Relaxed structures: amorphous Ta52Ba19Ti17Ge12 oxide

A learned potential made each cell by melting and quenching, and DFT then relaxed it at 0 K.

A cell of the glass, with its volume free (Ba6Ge4O66Ta16Ti6), relaxed in r2SCAN+rVV10:
98
Lattice="11.0968 0 0 0 11.0968 0 0 0 11.0968" pbc="T T T"
O 9.883 7.007 0.048
O 7.908 0.708 0.064
O 8.315 3.331 0.221
Ba 6.342 9.349 0.222
O 5.355 2.441 0.298
O 2.017 7.277 0.534
O 2.652 0.775 0.624
Ta 9.486 1.847 0.638
O 10.468 0.157 0.857
O 0.068 2.895 1.022
O 4.868 7.154 1.114
O 7.611 6.765 1.236
Ta 0.336 4.702 1.536
O 9.447 5.099 1.497
O 1.402 9.739 1.708
Ti 9.378 7.091 2.031
Ta 5.622 2.983 2.054
O 9.583 8.916 2.073
Ge 10.82 10.14 2.147
O 6.52 4.597 2.249
O 2.04 4.61 2.288
Ta 5.928 6.419 2.443
O 9.189 2.054 2.515
O 0.124 6.565 2.479
O 3.979 3.114 2.872
Ba 2.675 7.832 2.911
O 6.401 1.677 3.024
Ba 2.624 0.761 3.261
O 4.327 5.831 3.408
O 6.574 7.942 3.395
O 5.155 10.393 3.484
O 10.671 4.317 3.668
O 0.019 10.724 3.765
Ge 9.523 3 3.925
O 9.092 6.765 3.922
Ta 2.982 4.452 4.059
Ta 5.967 0.442 4.592
O 7.979 0.354 4.561
Ta 10.853 6.175 4.562
O 1.751 2.987 4.651
O 8.087 3.534 4.676
O 1.796 5.837 4.67
O 2.469 9.668 4.731
O 6.611 5.694 4.831
O 0.295 8.018 4.82
O 4.432 1.491 5.099
O 10.36 1.869 5.056
Ta 7.026 7.438 5.242
Ta 0.746 9.748 5.419
O 4.028 4.208 5.63
Ge 9.223 0.593 5.709
O 5.55 7.985 6.043
Ti 7.049 4.237 6.061
O 1.396 0.593 6.224
Ge 1.055 2.356 6.184
O 10.011 10.218 6.2
O 10.518 5.76 6.304
O 6.165 10.723 6.322
O 6.221 2.719 6.441
O 8.352 7.385 6.665
Ta 4.28 2.594 6.811
Ba 3.209 7.239 6.846
O 2.384 2.908 7.25
O 8.569 4.368 7.167
O 1.341 9.305 7.196
O 8.848 1.23 7.307
O 10.943 2.966 7.324
O 6.185 5.301 7.442
O 4 0.86 7.571
Ti 2.564 10.707 7.686
Ta 9.185 6.175 7.888
O 3.91 9.497 7.966
Ti 5.613 10.341 8.013
Ta 9.325 2.824 8.341
O 4.607 3.474 8.545
O 10.624 7.185 8.576
O 6.919 9.439 8.76
Ba 9.6 9.962 8.814
O 7.468 2.649 8.922
Ta 5.406 5.165 9.157
O 2.171 6.917 9.178
O 4.864 6.994 9.177
O 1.864 0.079 9.273
O 8.055 6.609 9.349
O 9.569 4.63 9.385
O 5.685 0.438 9.534
O 10.112 1.894 9.806
Ba 2.303 2.85 10.047
Ti 6.664 1.732 10.232
Ta 0.572 7.196 10.282
O 0.555 9.107 10.351
O 3.818 5.124 10.474
Ti 3.501 6.912 10.541
O 6.589 4.936 10.565
O 0.711 5.218 10.881
Ta 8.461 5.32 10.891
O 3.674 9.246 10.894
Ta 2.144 10.253 11.009

A cell of the glass, with its volume free (Ba6Ge4O69Ta18Ti5), relaxed in r2SCAN+rVV10:
102
Lattice="11.4485 0 0 0 11.4485 0 0 0 11.4485" pbc="T T T"
O 7.235 6.578 0.018
O 8.866 8.336 0.015
Ta 10.641 9.28 0.339
O 9.673 2.393 0.378
Ba 5.518 0.628 0.723
O 3.075 9.079 0.67
O 6.456 3.279 0.801
O 6.625 9.547 0.86
O 0.143 4.002 1.045
Ti 1.041 5.715 0.982
O 8.583 4.803 1.116
O 10.703 6.762 1.102
Ta 8.822 6.751 1.198
O 2.408 4.502 1.737
O 0.536 9.274 1.767
Ta 10.023 3.647 1.905
O 4.241 2.506 2
O 1.79 6.945 2.117
O 9.612 9.431 2.162
Ti 2.475 8.634 2.328
Ti 5.628 3.741 2.437
O 5.707 5.613 2.408
O 1.523 1.701 2.522
Ta 7.535 9.476 2.451
O 8.063 11.442 2.623
O 7.964 7.526 2.673
Ta 2.712 3.2 2.993
O 9.966 2.134 3.098
O 2.819 10.489 3.096
O 10.196 4.968 3.206
O 3.993 7.873 3.3
O 6.762 3.152 3.598
Ta 10.984 9.289 3.576
O 6.333 9.678 3.748
O 11.294 11.232 3.748
Ta 9.337 0.511 3.877
O 4.188 4.278 3.914
Ta 4.69 6.239 3.931
Ta 1.949 0.426 3.981
O 1.183 8.616 4.058
O 3.369 1.574 4.32
O 1.37 3.859 4.358
O 10.081 7.793 4.548
O 9.336 10.082 4.78
Ba 8.378 4.738 4.889
Ba 0.686 6.289 5.007
O 6.067 6.5 5.128
O 8.388 1.271 5.228
O 3.334 6.231 5.427
Ba 4.501 9.774 5.516
O 1.11 1.537 5.593
O 1.875 10.711 5.672
Ge 0.648 3.18 5.835
Ba 5.545 2.606 5.877
O 10.357 3.2 6.064
Ta 9.008 8.507 6.075
O 8.409 6.678 6.51
O 7.198 8.824 6.573
O 4.548 0.534 6.785
O 10.573 0.477 6.785
O 7.864 3.248 6.972
Ge 3.286 6.945 7.036
O 1.857 7.936 6.954
Ta 0.925 0.088 7.086
Ta 9.083 1.893 7.065
O 1.335 4.1 7.138
Ta 6.56 6.935 7.218
O 4.792 7.814 7.246
O 10.31 8.581 7.358
O 7.748 0.51 7.616
O 5.627 5.232 7.591
O 2.021 1.147 8.257
O 3.105 5.754 8.299
O 0.199 6.335 8.31
O 0.689 10.138 8.291
O 3.594 10.162 8.349
Ta 3.936 0.585 8.501
O 4.697 2.585 8.478
Ta 0.569 8.208 8.522
O 9.717 1.921 8.883
Ta 4.388 4.37 8.95
Ta 1.143 4.775 9.047
O 7.061 7.273 8.963
Ge 7.276 11.437 9.185
O 5.569 0.184 9.51
O 2.252 8.235 9.541
O 7.718 9.805 9.59
O 11.369 3.68 9.707
O 2.713 3.76 9.708
O 7.971 3.879 9.989
Ta 3.47 9.469 10.237
Ge 8.854 2.382 10.319
O 11.262 8.38 10.26
O 5.193 8.725 10.28
O 7.736 1.03 10.547
O 5.278 4.922 10.453
Ti 6.995 8.393 10.484
O 3.24 11.387 10.553
O 1.41 5.855 10.74
Ba 0.941 1.636 11.042
Ti 6.957 4.671 11.231
O 10.711 10.97 11.258

A cell of the glass, with its volume free (Ba6Ge4O66Ta16Ti6), relaxed in r2SCAN+rVV10:
98
Lattice="11.1449 0 0 0 11.1449 0 0 0 11.1449" pbc="T T T"
O 9.174 7.805 0.131
Ta 3.919 0.801 0.221
O 0.223 1.672 0.4
O 2.906 2.397 0.642
O 6.978 3.729 0.711
O 0.764 9.17 0.701
Ta 6.074 5.609 0.842
Ta 1.227 3.294 0.864
O 4.42 6.672 1.202
O 5.738 0.908 1.256
O 8.424 1.349 1.277
O 2.188 4.902 1.285
O 6.852 7.352 1.425
Ge 6.88 2.194 1.496
O 7.718 9.887 1.508
O 10.693 4.198 1.627
Ti 8.426 8.154 1.863
O 3.422 0.072 1.955
Ta 2.819 6.437 2.234
O 2.742 8.39 2.225
O 0.733 6.786 2.46
O 6.273 5.157 2.718
O 9.056 6.464 2.714
Ta 0.867 9.006 2.66
O 10.135 9.028 2.686
Ba 5.277 9.273 2.68
O 1.36 2.554 2.797
Ta 10.572 5.458 2.995
O 6.932 2.613 3.21
O 1.156 10.844 3.164
Ta 2.524 1.209 3.263
O 4.185 2.163 3.548
Ba 9.635 0.416 3.633
O 3.39 5.887 3.823
O 7.666 8.643 3.756
Ti 7.378 4.47 3.937
O 9.241 4.231 4.109
O 1.249 8.396 4.509
O 0.412 5.003 4.62
Ta 5.81 1.75 4.686
O 4.72 11.111 4.881
O 7.302 0.749 5.032
O 2.245 1.219 5.208
O 7.406 5.86 5.231
O 6.525 3.556 5.359
Ta 7.645 7.868 5.399
O 10.581 2.262 5.671
O 9.546 7.355 5.71
O 5.751 7.942 5.69
Ba 2.924 4.36 5.793
Ta 10.412 4.023 5.912
Ge 1.853 8.271 6.101
Ta 3.456 0.3 6.302
O 4.734 2.083 6.279
O 10.461 10.293 6.314
O 3.127 7.137 6.509
O 2.562 9.823 6.547
O 5.182 5.481 6.734
O 8.065 9.189 6.688
O 8.79 4.078 6.899
Ta 6.972 4.869 6.972
Ta 10.037 8.677 7.008
Ti 4.825 7.316 7.152
O 0.631 7.78 7.238
Ba 8.676 0.895 7.318
O 0.429 4.588 7.366
O 7.472 6.487 7.861
O 5.937 0.419 8.022
O 3.342 1.057 8.016
O 4.869 9.034 8.037
O 6.532 3.376 8.129
Ta 5 2.185 8.35
O 3.834 3.749 8.349
O 10.9 1.409 8.802
O 9.485 8.361 8.841
O 4.797 6.689 8.987
Ge 5.758 10.135 9.043
Ti 0.587 5.416 9.104
O 9.739 5.611 9.232
O 2.382 5.794 9.22
O 0.524 9.742 9.251
Ge 4.01 5.172 9.385
Ti 8.489 6.822 9.503
O 7.246 9.679 9.838
O 7.83 1.196 9.866
Ba 2.823 8.479 9.954
Ta 0.431 0.359 10.083
O 0.482 7.068 10.113
O 4.945 1.928 10.169
O 0.661 4.024 10.273
O 2.334 0.243 10.414
Ba 9.137 3.354 10.403
O 7.331 5.88 10.547
Ti 10.761 8.57 10.485
O 4.722 10.338 10.491
O 9.907 10.596 10.819
O 4.769 4.675 10.855
Ta 8.112 10.966 11.072

A cell of the glass, with its volume free (Ba7Ge4O70Ta18Ti5), relaxed in r2SCAN+rVV10:
104
Lattice="11.719 0 0 0 11.719 0 0 0 11.719" pbc="T T T"
O 11.521 10.071 0.227
O 7.17 10.345 0.476
O 1.286 1.063 0.591
O 4.548 10.129 0.714
Ge 2.591 2.226 0.952
O 9.244 3.544 1.034
Ba 8.933 6.27 1.016
Ta 5.909 1.868 1.102
O 4.035 1.29 1.268
O 5.922 7.879 1.429
Ge 10.868 9.558 1.778
O 11.278 7.871 1.916
O 9.146 9.563 1.868
O 10.859 1.685 2.232
O 5.908 0.095 2.291
O 2.337 11.082 2.343
O 7.002 2.703 2.354
Ta 7.645 10.752 2.352
Ta 9.05 2.448 2.489
O 1.892 2.546 2.532
O 4.767 5.344 2.497
Ta 4.167 10.709 2.504
Ta 0.76 0.69 2.563
O 8.627 0.518 2.882
O 11.493 10.761 2.899
Ta 5.07 7.019 3.042
O 4.203 8.977 3.113
O 10.161 5.852 3.354
Ta 11.45 7.261 3.814
O 1.641 7.511 3.836
O 7.198 9.845 3.827
O 6.66 6.81 3.876
O 9.132 3.473 3.981
O 1.275 0.954 4.326
O 3.968 2.304 4.326
O 2.546 4.694 4.413
O 0.201 3.415 4.47
O 4.248 11.233 4.479
Ta 2.092 2.922 4.638
Ba 6.236 4.162 4.609
O 10.804 8.701 4.662
Ti 10.633 4.595 4.76
O 4.072 6.888 4.826
Ge 4.868 1.017 5.1
O 6.525 1.484 5.094
O 0.128 5.971 5.22
Ti 2.346 6.418 5.213
Ba 1.713 10.029 5.234
Ba 9.294 10.679 5.494
Ba 6.14 8.479 5.928
O 9.897 4.272 6.417
O 2.385 2.727 6.524
O 8.761 1.405 6.622
O 11.534 1.82 6.639
O 7.032 5.665 6.579
O 1.967 7.804 6.554
O 6.888 11.027 6.641
O 11.489 10.881 6.733
O 4.726 1.032 6.919
O 2.002 5.281 6.893
Ti 6.941 0.971 7.038
Ta 9.999 2.563 7.411
O 6.679 3.081 7.35
O 8.574 8.925 7.41
O 2.217 11.627 7.627
Ta 0.317 0.396 7.95
Ta 7.263 4.655 8.049
Ta 1.777 3.912 8.159
Ta 3.383 1.327 8.299
O 11.538 6.689 8.297
O 3.782 6.834 8.301
Ta 1.769 7.036 8.307
O 6.349 7.675 8.315
O 11.538 3.901 8.475
O 3.643 3.296 8.838
O 9.005 3.825 8.763
O 8.635 6.344 8.823
O 7.249 0.782 8.946
O 10.499 1.387 8.869
O 1.515 1.954 8.879
Ta 10.351 5.439 9.002
Ta 8.078 8.287 9.003
O 5.871 5.016 9.313
O 1.945 5.28 9.436
O 1.742 8.413 9.441
O 0.103 10.893 9.487
Ta 5.098 6.89 9.565
O 4.017 0.555 9.773
O 7.062 9.825 9.823
O 9.687 8.741 10.126
O 4.56 8.566 10.382
Ti 7.587 11.554 10.372
Ge 10.552 10.216 10.469
Ti 4.146 4.132 10.567
O 9.375 11.491 10.74
O 10.558 5.371 10.784
O 6.927 7.418 10.79
Ba 2.455 10.371 10.85
O 4.211 5.843 10.993
Ba 11.087 2.603 11.096
O 2.632 3.464 11.48
O 5.334 3.248 11.645
Ta 5.99 8.941 11.628
O 7.126 1.13 11.691

A cell of the glass, with its volume free (Ba6Ge4O66Ta16Ti6), relaxed in r2SCAN+rVV10:
98
Lattice="11.2909 0 0 0 11.2909 0 0 0 11.2909" pbc="T T T"
O 4.236 1.097 0.097
O 1.519 2.036 0.11
O 6.538 3.151 0.097
O 4.602 4.889 0.199
Ti 6.655 5.296 0.211
O 6.109 7.238 0.278
Ba 8.956 1.798 0.423
Ba 10.794 5.797 0.711
O 6.783 0.349 0.758
O 10.019 8.653 0.784
O 2.079 10.869 0.862
Ta 0.501 9.82 0.978
O 8.187 5.677 1.11
O 1.317 8.045 1.132
Ta 5.239 10.831 1.084
Ta 2.57 1.344 1.514
O 3.599 3.048 1.56
O 2.358 5.743 1.906
Ge 5.816 7.68 1.999
Ti 3.959 4.935 2.158
O 6.003 4.989 2.188
O 5.82 9.406 2.256
O 4.076 0.309 2.526
O 8.63 3.554 2.461
O 4.332 6.964 2.533
O 0.426 4.331 2.842
O 11.259 10.323 2.751
Ta 2.322 7.437 2.921
Ta 7.739 5.292 3.023
O 1.553 1.154 3.105
O 2.77 9.269 3.067
O 7.058 7.215 3.193
Ba 9.347 8.593 3.371
O 10.061 1.451 3.545
O 9.481 6.025 3.633
O 0.58 7.078 3.655
O 3.757 4.434 3.898
Ta 8.746 2.792 4.225
Ta 0.113 0.345 4.304
O 7.452 1.304 4.282
Ta 11.248 5.216 4.279
Ta 3.334 10.773 4.266
O 7.449 4.26 4.562
O 2.975 6.929 4.708
O 3.681 1.239 5.002
O 10.159 3.835 5.005
O 10.194 10.31 5.212
O 1.638 10.668 5.162
O 4.443 9.867 5.313
Ti 3.282 5.291 5.407
O 1.336 4.966 5.719
Ti 7.425 0.901 6.03
O 11.259 1.326 6.024
Ba 5.972 8.002 5.985
O 7.433 10.311 6.03
O 8.598 2.406 6.22
O 4.969 5.662 6.18
O 8.734 8.08 6.439
Ge 4.11 1.681 6.627
O 3.794 3.407 6.696
Ti 9.151 10.001 6.664
O 5.891 1.405 6.788
O 0.067 6.714 7.275
O 8.983 0.378 7.435
Ta 10.201 2.151 7.422
O 11.011 3.835 7.572
O 6.561 4.081 7.6
O 2.938 5.596 7.577
O 8.863 5.55 7.677
O 3.536 0.674 7.896
Ta 4.806 4.699 7.871
Ta 1.171 5.151 7.935
Ta 9.682 7.229 7.859
Ba 1.568 10.48 7.929
O 10.176 9.304 8.179
Ge 8.015 4.269 8.527
O 5.811 8.763 8.517
O 8.786 2.743 8.81
O 0.02 1.463 8.903
O 3.101 8.398 9.006
Ba 6.042 11.262 9.039
O 1.748 3.715 9.124
O 5.093 6.157 9.087
O 4.583 3.254 9.265
O 1.076 6.227 9.612
O 9.478 7.426 9.734
Ta 4.814 7.935 9.86
Ge 0.623 2.732 10.045
O 7.541 5.118 9.965
O 8.187 10.158 10.047
O 0.706 9.137 10.233
Ta 9.769 9.359 10.242
Ti 1.945 7.697 10.326
O 10.637 3.583 10.801
O 4.936 9.69 10.91
Ta 4.737 3.026 11.104
O 3.454 7.336 11.194
O 10.606 10.946 11.19

A cell of the glass, with its volume free (Ba6Ge4O69Ta18Ti5), relaxed in r2SCAN+rVV10:
102
Lattice="11.3215 0 0 0 11.3215 0 0 0 11.3215" pbc="T T T"
O 0.281 7.394 0.126
Ta 2.211 7.408 0.145
Ba 4.411 10.83 0.091
O 6.343 1.996 0.189
O 4.537 4.323 0.151
O 7.148 10.647 0.449
Ta 7.795 8.93 0.893
O 3.08 1.567 0.993
O 10.129 4.115 1.018
Ta 8.315 5.003 0.975
O 2.864 8.84 0.984
O 9.552 9.533 1.121
O 6.029 7.983 1.217
O 2.595 6.024 1.386
O 8.292 6.825 1.702
O 10.264 1.27 1.828
Ta 4.212 5.105 1.866
O 6.297 5.245 2.069
Ta 10.904 10.617 2.085
O 0.807 2.999 2.303
O 8.243 3.608 2.315
O 4.876 10.324 2.505
O 1.275 0.266 2.583
Ta 2.292 1.901 2.587
Ta 10.122 2.991 2.616
O 0.405 9.063 2.602
O 3.552 3.691 2.752
Ta 6.41 7.092 2.865
O 7.448 9.005 2.923
O 4.554 6.614 3.109
O 9.798 10.719 3.631
Ba 10.24 7.281 3.717
Ba 2.615 9.051 3.796
Ta 6.025 10.096 3.833
O 7.112 0.275 3.96
O 10.383 4.411 3.969
O 9.134 2.024 4.134
O 7.73 6.573 4.336
O 3.01 1.87 4.402
Ba 7.023 3.671 4.589
O 5.879 8.188 4.628
Ti 8.785 0.459 4.776
O 4.542 10.472 5.056
O 1.527 4.435 5.212
O 4.444 4.364 5.334
O 0.107 2.197 5.384
O 0.936 7.916 5.485
O 1.518 10.805 5.529
Ta 2.91 3.353 5.624
Ta 10.778 4.048 5.844
Ti 7.139 7.444 5.897
O 8.927 8.584 5.859
O 10.577 6.013 6.183
O 10.095 11.208 6.218
Ta 0.669 0.735 6.418
O 7.565 0.804 6.431
O 9.097 3.647 6.398
O 6.614 5.689 6.396
Ge 4.581 10.154 6.752
O 5.816 2.96 6.885
O 6.179 9.406 6.94
O 2.317 1.833 6.953
Ge 9.704 9.671 7.017
Ta 0.393 7.231 7.082
Ti 5.085 4.893 7.164
O 3.234 9.22 7.348
O 4.484 6.682 7.399
O 4.602 0.43 7.474
O 3.2 4.197 7.519
Ta 6.367 1.391 7.696
O 0.295 3.975 7.666
O 7.541 7.519 7.821
O 11.281 9.145 7.763
O 1.876 6.4 7.928
O 0.335 0.398 8.326
O 8.727 9.97 8.403
Ba 8.31 5.015 8.466
Ge 1.715 4.519 8.562
Ta 3.666 7.758 8.632
Ti 3.157 1.625 8.665
O 10.517 6.84 8.684
Ta 7.052 9.05 8.776
O 5.65 4.596 8.87
O 7.378 2.265 9.078
O 6.612 11.105 9.183
O 4.769 2.053 9.343
O 5.122 8.747 9.328
O 2.185 2.948 9.425
Ta 0.991 10.3 9.445
O 2.584 0.052 9.52
O 1.971 8.625 9.615
O 0.939 5.094 10.126
O 3.486 6.695 10.212
Ge 10.917 6.284 10.274
Ti 5.674 3.463 10.393
O 7.708 8.321 10.411
Ta 7.541 0.895 10.575
O 9.293 1.161 10.669
O 9.341 5.796 10.774
Ba 0.225 2.287 10.927
O 7.251 4.39 10.92
O 0.345 10.655 11.093
